Relaxed crystal structures

Al3C (P-3m1), relaxed in r2SCAN:
{"group": "P-3m1", "cell": {"a": 3.04, "c": 6.684}, "sites": [["Al", "1a", 0, 0, 0], ["Al", "2d", "1/3", "2/3", 0.3431], ["C", "1b", 0, 0, 0.5]]}

Al3C (P6322), relaxed in r2SCAN:
{"group": "P6_322", "cell": {"a": 5.16, "c": 4.578}, "sites": [["Al", "6g", 0.3251, 0, 0], ["C", "2c", "1/3", "2/3", 0.25]]}

Al3C (P-3m1), relaxed in r2SCAN:
{"group": "P-3m1", "cell": {"a": 3.282, "c": 18.368}, "sites": [["C", "1a", 0, 0, 0], ["Al", "2d", "2/3", "1/3", 0.0543], ["C", "2d", "2/3", "1/3", 0.1599], ["Al", "2c", 0, 0, 0.1765], ["Al", "2d", "2/3", "1/3", 0.2816], ["Al", "2d", "1/3", "2/3", 0.3907], ["Al", "1b", 0, 0, 0.5]]}

Al3C (P-3), relaxed in r2SCAN:
{"group": "P-3", "cell": {"a": 5.712, "c": 35.07}, "sites": [["Al", "6g", 0.6667, 0, 0.0261], ["C", "6g", 0.3333, 0, 0.036], ["Al", "6g", 0.3328, -0.0003, 0.0906], ["C", "6g", 0.6668, -0.0002, 0.1191], ["Al", "2c", 0, 0, 0.1476], ["Al", "2d", "1/3", "2/3", 0.1475], ["Al", "2d", "2/3", "1/3", 0.1473], ["C", "2c", 0, 0, 0.2029], ["C", "2d", "1/3", "2/3", 0.2027], ["C", "2d", "2/3", "1/3", 0.2022], ["Al", "6g", 0.6662, -0.0004, 0.2117], ["Al", "2c", 0, 0, 0.2679], ["Al", "2d", "1/3", "2/3", 0.2679], ["Al", "2d", "2/3", "1/3", 0.2654], ["Al", "2d", "2/3", "1/3", 0.3395], ["Al", "6g", 0.1597, 0.3312, 0.3346], ["Al", "2c", 0, 0, 0.4008], ["Al", "6g", 0.4979, -0.0038, 0.4019], ["Al", "2d", "1/3", "2/3", 0.4677], ["Al", "6g", 0.8336, 0.6676, 0.467]]}

Al3C (P3), relaxed in r2SCAN:
{"group": "P3", "cell": {"a": 5.772, "c": 37.531}, "sites": [["C", "3d", 0.3505, 0.0149, 0], ["Al", "3d", 0.666, -0.0205, 0.0219], ["C", "3d", 0.6669, -0.0025, 0.0737], ["Al", "3d", 0.3358, 0.0024, 0.0817], ["Al", "3d", 0.6668, -0.0015, 0.1305], ["C", "3d", 0.3346, 0.0011, 0.1404], ["Al", "3d", 0.3343, 0.0006, 0.191], ["C", "3d", 0.6665, -0.0001, 0.2185], ["Al", "1a", 0, 0, 0.2439], ["Al", "1b", "1/3", "2/3", 0.244], ["Al", "1c", "2/3", "1/3", 0.2441], ["C", "1a", 0, 0, 0.2953], ["C", "1b", "1/3", "2/3", 0.2955], ["C", "1c", "2/3", "1/3", 0.2955], ["Al", "3d", 0.6676, -0.0001, 0.3036], ["Al", "1a", 0, 0, 0.353], ["Al", "1b", "1/3", "2/3", 0.3524], ["Al", "1c", "2/3", "1/3", 0.3523], ["C", "3d", 0.6668, 0.0003, 0.362], ["Al", "3d", 0.6553, 0.0006, 0.4128], ["C", "1b", "1/3", "2/3", 0.4378], ["C", "1c", "2/3", "1/3", 0.4389], ["Al", "1a", 0, 0, 0.4733], ["Al", "3d", 0.4701, -0.0028, 0.4751], ["Al", "1b", "1/3", "2/3", 0.5363], ["Al", "3d", 0.8428, 0.6682, 0.5343], ["Al", "1c", "2/3", "1/3", 0.5942], ["Al", "3d", 0.1641, 0.3322, 0.5947], ["Al", "1a", 0, 0, 0.6553], ["Al", "3d", 0.5009, 0.0005, 0.6545], ["Al", "1b", "1/3", "2/3", 0.7147], ["Al", "3d", 0.8336, 0.6662, 0.7145], ["Al", "1c", "2/3", "1/3", 0.7747], ["Al", "3d", 0.1678, 0.3324, 0.7746], ["Al", "1a", 0, 0, 0.8357], ["Al", "3d", 0.4979, 0.0002, 0.8345], ["Al", "1b", "1/3", "2/3", 0.8948], ["Al", "3d", 0.8469, 0.6561, 0.8951], ["Al", "1c", "2/3", "1/3", 0.9771], ["Al", "3d", 0.1177, 0.3289, 0.9518]]}

Al3C (P21/m), relaxed in r2SCAN:
{"group": "P2_1/m", "cell": {"a": 5.706, "b": 3.247, "c": 59.664, "beta": 88.4}, "sites": [["Al", "2e", 0.411, 0.75, 0.0154], ["Al", "2e", 0.911, 0.25, 0.0154], ["C", "2e", 0.078, 0.75, 0.0213], ["C", "2e", 0.578, 0.25, 0.0213], ["Al", "2e", 0.0676, 0.75, 0.0534], ["Al", "2e", 0.5676, 0.25, 0.0534], ["C", "2e", 0.3972, 0.75, 0.0701], ["C", "2e", 0.8972, 0.25, 0.0701], ["Al", "2e", 0.7268, 0.75, 0.0869], ["Al", "2e", 0.2268, 0.25, 0.0869], ["C", "2e", 0.7164, 0.75, 0.119], ["C", "2e", 0.2164, 0.25, 0.119], ["Al", "2e", 0.3835, 0.75, 0.1249], ["Al", "2e", 0.8834, 0.25, 0.1249], ["Al", "2e", 0.7054, 0.75, 0.1557], ["Al", "2e", 0.2056, 0.25, 0.1556], ["C", "2e", 0.3725, 0.75, 0.1615], ["C", "2e", 0.8726, 0.25, 0.1615], ["Al", "2e", 0.3601, 0.75, 0.1936], ["Al", "2e", 0.8649, 0.25, 0.1936], ["C", "2e", 0.6914, 0.75, 0.2103], ["C", "2e", 0.1922, 0.25, 0.2101], ["Al", "2e", 0.0168, 0.75, 0.228], ["Al", "2e", 0.523, 0.25, 0.2268], ["Al", "2e", 0.4473, 0.25, 0.2699], ["Al", "2e", 0.9464, 0.25, 0.2668], ["Al", "2e", 0.1854, 0.75, 0.2992], ["Al", "2e", 0.6946, 0.75, 0.2988], ["Al", "2e", 0.4306, 0.25, 0.3297], ["Al", "2e", 0.9286, 0.25, 0.3307], ["Al", "2e", 0.17, 0.75, 0.3612], ["Al", "2e", 0.6671, 0.75, 0.3615], ["Al", "2e", 0.4091, 0.25, 0.3923], ["Al", "2e", 0.9102, 0.25, 0.392], ["Al", "2e", 0.1497, 0.75, 0.423], ["Al", "2e", 0.6509, 0.75, 0.4229], ["Al", "2e", 0.3908, 0.25, 0.4537], ["Al", "2e", 0.8903, 0.25, 0.4538], ["Al", "2e", 0.1299, 0.75, 0.4846], ["Al", "2e", 0.6305, 0.75, 0.4846]]}

Al3C (P21/c), relaxed in r2SCAN:
{"group": "P2_1/a", "cell": {"a": 5.708, "b": 3.249, "c": 59.708, "beta": 88.23}, "sites": [["Al", "4e", 0.6606, 0, 0.0154], ["C", "4e", 0.3275, 0, 0.0212], ["Al", "4e", 0.3162, 0, 0.0533], ["C", "4e", 0.6452, 0.0001, 0.0701], ["Al", "4e", 0.9742, -0.0002, 0.0868], ["C", "4e", 0.9629, -0.0007, 0.1189], ["Al", "4e", 0.6297, 0.0007, 0.1248], ["Al", "4e", 0.9509, -0.0009, 0.1555], ["C", "4e", 0.6178, 0.0011, 0.1614], ["Al", "4e", 0.6067, -0.0007, 0.1934], ["C", "4e", 0.9352, -0.0072, 0.2101], ["Al", "4e", 0.2636, 0.0055, 0.2272], ["Al", "4e", 0.2036, 0.2345, 0.2691], ["Al", "4e", 0.4444, 0.7458, 0.2993], ["Al", "4e", 0.1839, 0.2543, 0.3305], ["Al", "4e", 0.4224, 0.7505, 0.3616], ["Al", "4e", 0.1624, 0.248, 0.3923], ["Al", "4e", 0.4021, 0.7506, 0.423], ["Al", "4e", 0.1417, 0.2511, 0.4538], ["Al", "4e", 0.3805, 0.749, 0.4846]]}

Al3C (P1), relaxed in r2SCAN:
{"group": "P1", "cell": {"a": 5.709, "b": 5.71, "c": 39.293, "alpha": 90.63, "beta": 88.63, "gamma": 120.07}, "sites": [["Al", "1a", 0, 0, 0], ["Al", "1a", 0.3266, 0.6679, 0], ["Al", "1a", 0.66, 0.3252, -0.0001], ["C", "1a", 0.3243, -0.0027, 0.0273], ["C", "1a", 0.9911, 0.3306, 0.0269], ["C", "1a", 0.658, 0.6637, 0.0239], ["Al", "1a", 0.6543, -0.0009, 0.0511], ["Al", "1a", 0.9881, 0.663, 0.0511], ["Al", "1a", 0.3186, 0.3293, 0.0511], ["C", "1a", 0.6455, -0.0042, 0.1], ["C", "1a", 0.9778, 0.6631, 0.1], ["C", "1a", 0.3128, 0.3308, 0.0999], ["Al", "1a", 0.3108, -0.0033, 0.1083], ["Al", "1a", 0.9775, 0.3301, 0.1084], ["Al", "1a", 0.6441, 0.6634, 0.1088], ["Al", "1a", 0.636, -0.0039, 0.1552], ["Al", "1a", 0.9694, 0.6628, 0.1552], ["Al", "1a", 0.3027, 0.3294, 0.1552], ["C", "1a", 0.3014, -0.0038, 0.1641], ["C", "1a", 0.9681, 0.3296, 0.1641], ["C", "1a", 0.6347, 0.6629, 0.1642], ["Al", "1a", 0.2931, -0.0041, 0.2128], ["Al", "1a", 0.9595, 0.3289, 0.2128], ["Al", "1a", 0.6265, 0.6623, 0.2128], ["C", "1a", 0.6223, -0.0042, 0.2384], ["C", "1a", 0.9554, 0.6622, 0.2384], ["C", "1a", 0.2889, 0.3288, 0.2384], ["Al", "1a", 0.9514, -0.0045, 0.2636], ["Al", "1a", 0.2846, 0.6621, 0.2635], ["Al", "1a", 0.618, 0.3287, 0.2637], ["C", "1a", 0.943, -0.0051, 0.3125], ["C", "1a", 0.2764, 0.6616, 0.3123], ["C", "1a", 0.6097, 0.3282, 0.3125], ["Al", "1a", 0.6077, -0.0058, 0.321], ["Al", "1a", 0.9426, 0.6618, 0.321], ["Al", "1a", 0.275, 0.3291, 0.321], ["Al", "1a", 0.9337, -0.0056, 0.3677], ["Al", "1a", 0.2669, 0.6611, 0.3682], ["Al", "1a", 0.6003, 0.3277, 0.3678], ["C", "1a", 0.5997, -0.0053, 0.3766], ["C", "1a", 0.9322, 0.6617, 0.3765], ["C", "1a", 0.2652, 0.3272, 0.3766], ["Al", "1a", 0.5897, -0.0044, 0.4254], ["Al", "1a", 0.9226, 0.6583, 0.4254], ["Al", "1a", 0.2603, 0.3285, 0.4254], ["C", "1a", -0.0804, 0.9938, 0.4506], ["C", "1a", 0.5869, 0.3271, 0.4489], ["Al", "1a", 0.2468, 0.0583, 0.4819], ["Al", "1a", 0.8508, 0.2626, 0.4819], ["Al", "1a", 0.6461, 0.6603, 0.4818], ["Al", "1a", 0.4821, -0.0235, 0.5328], ["Al", "1a", 0.9235, 0.5885, 0.5328], ["Al", "1a", 0.3107, 0.4184, 0.5327], ["Al", "1a", 0.229, 0.6611, 0.5905], ["Al", "1a", 0.7188, 0.6651, 0.591], ["Al", "1a", 0.2253, 0.1471, 0.5908], ["Al", "1a", 0.7438, 0.1714, 0.591], ["Al", "1a", 0.5521, 0.3262, 0.6486], ["Al", "1a", 0.0563, 0.3282, 0.6495], ["Al", "1a", 0.5507, 0.8297, 0.6495], ["Al", "1a", 0.0506, 0.8237, 0.6495], ["Al", "1a", 0.8752, -0.0069, 0.7075], ["Al", "1a", 0.3761, -0.0055, 0.7079], ["Al", "1a", 0.8749, 0.4928, 0.7076], ["Al", "1a", 0.3775, 0.4934, 0.7076], ["Al", "1a", 0.1982, 0.6576, 0.7658], ["Al", "1a", 0.7002, 0.6603, 0.766], ["Al", "1a", 0.1979, 0.16, 0.766], ["Al", "1a", 0.7013, 0.1599, 0.766], ["Al", "1a", 0.5213, 0.3249, 0.824], ["Al", "1a", 0.0231, 0.3262, 0.8254], ["Al", "1a", 0.5233, 0.8279, 0.824], ["Al", "1a", 0.0244, 0.8258, 0.824], ["Al", "1a", 0.8459, -0.0157, 0.8826], ["Al", "1a", 0.3468, -0.0073, 0.8826], ["Al", "1a", 0.8382, 0.4922, 0.8825], ["Al", "1a", 0.3544, 0.5001, 0.8826], ["Al", "1a", 0.1558, 0.6559, 0.9387], ["Al", "1a", 0.1816, 0.1733, 0.9386], ["Al", "1a", 0.6732, 0.1471, 0.9389]]}

Al3C (P1), relaxed in r2SCAN:
{"group": "P1", "cell": {"a": 5.761, "b": 5.762, "c": 37.496, "alpha": 90.82, "beta": 88.52, "gamma": 120}, "sites": [["C", "1a", 0.333, 0, 0], ["C", "1a", -0.002, 0.3335, 0.0106], ["C", "1a", 0.6662, 0.6663, -0.0002], ["Al", "1a", 0.6703, 0.0107, 0.028], ["Al", "1a", 0.9965, 0.6582, 0.028], ["Al", "1a", 0.3185, 0.3323, 0.028], ["C", "1a", 0.6505, -0.0018, 0.0795], ["C", "1a", 0.9868, 0.6705, 0.0795], ["C", "1a", 0.3229, 0.3342, 0.0795], ["Al", "1a", 0.3186, 0.0011, 0.0882], ["Al", "1a", 0.9855, 0.3344, 0.0869], ["Al", "1a", 0.652, 0.6678, 0.0881], ["Al", "1a", 0.6444, 0.0018, 0.1367], ["Al", "1a", 0.9774, 0.6682, 0.1367], ["Al", "1a", 0.3107, 0.3351, 0.1367], ["C", "1a", 0.3092, 0.0018, 0.1464], ["C", "1a", 0.9759, 0.3352, 0.1462], ["C", "1a", 0.6425, 0.6685, 0.1464], ["Al", "1a", 0.3012, 0.0024, 0.1971], ["Al", "1a", 0.9678, 0.3361, 0.197], ["Al", "1a", 0.6341, 0.669, 0.1971], ["C", "1a", 0.6298, 0.0029, 0.2244], ["C", "1a", 0.9633, 0.6692, 0.2244], ["C", "1a", 0.2967, 0.3364, 0.2244], ["Al", "1a", 0.9591, 0.0034, 0.2501], ["Al", "1a", 0.2922, 0.6696, 0.2502], ["Al", "1a", 0.626, 0.3365, 0.2502], ["C", "1a", 0.9508, 0.0038, 0.3015], ["C", "1a", 0.2841, 0.6705, 0.3017], ["C", "1a", 0.6175, 0.3372, 0.3016], ["Al", "1a", 0.617, 0.0038, 0.31], ["Al", "1a", 0.9495, 0.6717, 0.31], ["Al", "1a", 0.2817, 0.3363, 0.31], ["Al", "1a", 0.9415, 0.0045, 0.3595], ["Al", "1a", 0.2748, 0.6712, 0.3589], ["Al", "1a", 0.6083, 0.3379, 0.3587], ["C", "1a", 0.6068, 0.005, 0.3683], ["C", "1a", 0.9397, 0.6711, 0.3683], ["C", "1a", 0.2736, 0.3379, 0.3683], ["Al", "1a", 0.5873, 0.0057, 0.4192], ["Al", "1a", 0.9314, 0.661, 0.4193], ["Al", "1a", 0.2768, 0.3495, 0.4193], ["C", "1a", 0.2614, 0.6723, 0.4441], ["C", "1a", 0.5943, 0.3385, 0.4453], ["Al", "1a", 0.922, 0.0049, 0.4802], ["Al", "1a", 0.3929, 0.0015, 0.4817], ["Al", "1a", 0.9245, 0.4777, 0.4816], ["Al", "1a", 0.4476, 0.5338, 0.4818], ["Al", "1a", 0.2441, 0.6698, 0.5431], ["Al", "1a", 0.7535, 0.671, 0.5413], ["Al", "1a", 0.2433, 0.1776, 0.5413], ["Al", "1a", 0.7372, 0.1616, 0.5413], ["Al", "1a", 0.568, 0.3363, 0.6016], ["Al", "1a", 0.0655, 0.3352, 0.6021], ["Al", "1a", 0.569, 0.8353, 0.6019], ["Al", "1a", 0.0688, 0.8388, 0.602], ["Al", "1a", 0.8907, 0.0026, 0.663], ["Al", "1a", 0.3918, 0.0038, 0.6621], ["Al", "1a", 0.8906, 0.5033, 0.6622], ["Al", "1a", 0.391, 0.5022, 0.6622], ["Al", "1a", 0.2139, 0.6693, 0.7226], ["Al", "1a", 0.7137, 0.6687, 0.7227], ["Al", "1a", 0.215, 0.1693, 0.7226], ["Al", "1a", 0.7131, 0.1694, 0.7226], ["Al", "1a", 0.5368, 0.336, 0.7834], ["Al", "1a", 0.037, 0.3353, 0.7827], ["Al", "1a", 0.538, 0.8355, 0.7832], ["Al", "1a", 0.0359, 0.835, 0.7832], ["Al", "1a", 0.8622, 0.0033, 0.8437], ["Al", "1a", 0.3597, 0.0015, 0.843], ["Al", "1a", 0.8589, 0.4989, 0.844], ["Al", "1a", 0.3581, 0.5023, 0.844], ["Al", "1a", 0.1794, 0.6729, 0.9045], ["Al", "1a", 0.6834, 0.6687, 0.903], ["Al", "1a", 0.1909, 0.1696, 0.9044], ["Al", "1a", 0.6767, 0.1582, 0.9043], ["Al", "1a", 0.0061, 0.3327, 0.9591], ["Al", "1a", 0.5324, 0.3322, 0.9658], ["Al", "1a", 0.4775, 0.8061, 0.9659], ["Al", "1a", 0.0059, 0.8621, 0.9659]]}

Al3C (P21/m), relaxed in r2SCAN:
{"group": "P2_1/m", "cell": {"a": 5.757, "b": 3.263, "c": 58.922, "beta": 89.35}, "sites": [["Al", "2e", 0.4132, 0.75, 0.0156], ["Al", "2e", 0.9131, 0.25, 0.0156], ["C", "2e", 0.082, 0.75, 0.0214], ["C", "2e", 0.5819, 0.25, 0.0214], ["Al", "2e", 0.077, 0.75, 0.054], ["Al", "2e", 0.5769, 0.25, 0.054], ["C", "2e", 0.4099, 0.75, 0.0708], ["C", "2e", 0.91, 0.25, 0.0708], ["Al", "2e", 0.7439, 0.75, 0.0879], ["Al", "2e", 0.2425, 0.25, 0.0878], ["C", "2e", 0.7388, 0.75, 0.1204], ["C", "2e", 0.2372, 0.25, 0.1203], ["Al", "2e", 0.4087, 0.75, 0.1267], ["Al", "2e", 0.9054, 0.25, 0.1268], ["Al", "2e", 0.7327, 0.75, 0.1589], ["Al", "2e", 0.2324, 0.25, 0.1573], ["C", "2e", 0.4002, 0.75, 0.1626], ["C", "2e", 0.9036, 0.25, 0.1638], ["Al", "2e", 0.3811, 0.75, 0.1956], ["Al", "2e", 0.9158, 0.25, 0.1973], ["C", "2e", 0.7149, 0.75, 0.2106], ["C", "2e", 0.2443, 0.25, 0.2103], ["Al", "2e", 0.1281, 0.25, 0.2412], ["Al", "2e", 0.5707, 0.25, 0.2258], ["Al", "2e", 0.4051, 0.75, 0.2688], ["Al", "2e", 0.8857, 0.75, 0.2691], ["Al", "2e", 0.1461, 0.25, 0.2993], ["Al", "2e", 0.6447, 0.25, 0.301], ["Al", "2e", 0.3865, 0.75, 0.331], ["Al", "2e", 0.8943, 0.75, 0.3311], ["Al", "2e", 0.1372, 0.25, 0.3624], ["Al", "2e", 0.6364, 0.25, 0.3615], ["Al", "2e", 0.3867, 0.75, 0.3926], ["Al", "2e", 0.8839, 0.75, 0.3925], ["Al", "2e", 0.133, 0.25, 0.4231], ["Al", "2e", 0.6333, 0.25, 0.4234], ["Al", "2e", 0.3793, 0.75, 0.4539], ["Al", "2e", 0.8807, 0.75, 0.454], ["Al", "2e", 0.1271, 0.25, 0.4848], ["Al", "2e", 0.6262, 0.25, 0.4846]]}

Al3C (R-3m), no spin, relaxed in r2SCAN:
{"group": "R-3m", "cell": {"a": 3.184, "c": 63.653}, "sites": [["C", "3a", 0, 0, 0], ["Al", "6c", "2/3", "1/3", 0.0159], ["C", "6c", "2/3", "1/3", 0.0462], ["Al", "6c", 0, 0, 0.0534], ["Al", "6c", 0, 0, 0.1003], ["Al", "6c", "2/3", "1/3", 0.1337], ["Al", "3b", 0, 0, 0.5]]}

Al3C (P3), relaxed in r2SCAN:
{"group": "P3", "cell": {"a": 5.672, "c": 29.425}, "sites": [["Al", "1a", 0, 0, -0.0026], ["Al", "1b", "1/3", "2/3", -0.0027], ["Al", "1c", "2/3", "1/3", 0], ["C", "3d", 0.3325, -0.0003, 0.0309], ["Al", "3d", 0.6669, -0.003, 0.0668], ["C", "3d", 0.6667, -0.0003, 0.1311], ["Al", "3d", 0.3337, 0.0003, 0.1474], ["C", "3d", 0.3335, 0.0001, 0.2182], ["Al", "3d", 0.6667, -0.0001, 0.2133], ["Al", "3d", 0.3336, 0.0001, 0.2872], ["C", "3d", 0.6673, -0.0001, 0.3086], ["Al", "3d", 0.6648, 0, 0.3729], ["C", "1a", 0, 0, 0.411], ["C", "1b", "1/3", "2/3", 0.4089], ["C", "1c", "2/3", "1/3", 0.4088], ["Al", "3d", 0.3356, 0.0001, 0.4414], ["Al", "1a", 0, 0, 0.5247], ["Al", "3d", 0.5033, 0.0033, 0.5266], ["Al", "1b", "1/3", "2/3", 0.6033], ["Al", "3d", 0.8325, 0.6692, 0.6036], ["Al", "1c", "2/3", "1/3", 0.6809], ["Al", "3d", 0.1673, 0.3352, 0.6814], ["Al", "1a", 0, 0, 0.7591], ["Al", "3d", 0.5006, 0.0008, 0.7595], ["Al", "1b", "1/3", "2/3", 0.8376], ["Al", "3d", 0.834, 0.6696, 0.8371], ["Al", "1c", "2/3", "1/3", 0.912], ["Al", "3d", 0.1767, 0.3359, 0.9155]]}

Al5C4 (R3m), no spin, relaxed in r2SCAN:
{"group": "R3m", "cell": {"a": 3.322, "c": 33.001}, "sites": [["C", "3a", "1/3", "2/3", 0], ["Al", "3a", "2/3", "1/3", 0.0296], ["C", "3a", "2/3", "1/3", 0.0881], ["Al", "3a", "1/3", "2/3", 0.1004], ["Al", "3a", "2/3", "1/3", 0.158], ["C", "3a", "1/3", "2/3", 0.1639], ["Al", "3a", "1/3", "2/3", 0.225], ["C", "3a", "2/3", "1/3", 0.2442], ["Al", "3a", "2/3", "1/3", 0.3026]]}

Al3C (P21/c), relaxed in r2SCAN:
{"group": "P2_1/c", "cell": {"a": 46.376, "b": 3.302, "c": 5.772, "beta": 90.8}, "sites": [["Al", "4e", 0.0192, 0.2505, 0.127], ["Al", "4e", 0.0575, 0.7496, 0.3813], ["Al", "4e", 0.0958, 0.2485, 0.1354], ["Al", "4e", 0.1342, 0.7497, 0.8895], ["Al", "4e", 0.1728, 0.2445, 0.6434], ["Al", "4e", 0.2116, 0.7513, 0.398], ["Al", "4e", 0.2519, 0.1256, 0.1528], ["Al", "4e", 0.3004, 0.5192, 0.9773], ["Al", "4e", 0.3401, 0.013, 0.1512], ["Al", "4e", 0.3887, 0.5047, 0.9892], ["Al", "4e", 0.4317, 0.0012, 0.8255], ["Al", "4e", 0.4803, 0.5001, 0.6637], ["C", "4e", 0.2932, 0.0187, 0.1456], ["C", "4e", 0.3474, 0.5117, 0.9838], ["C", "4e", 0.4102, 0.0016, 0.1573], ["C", "4e", 0.4729, 0.0001, 0.8309]]}
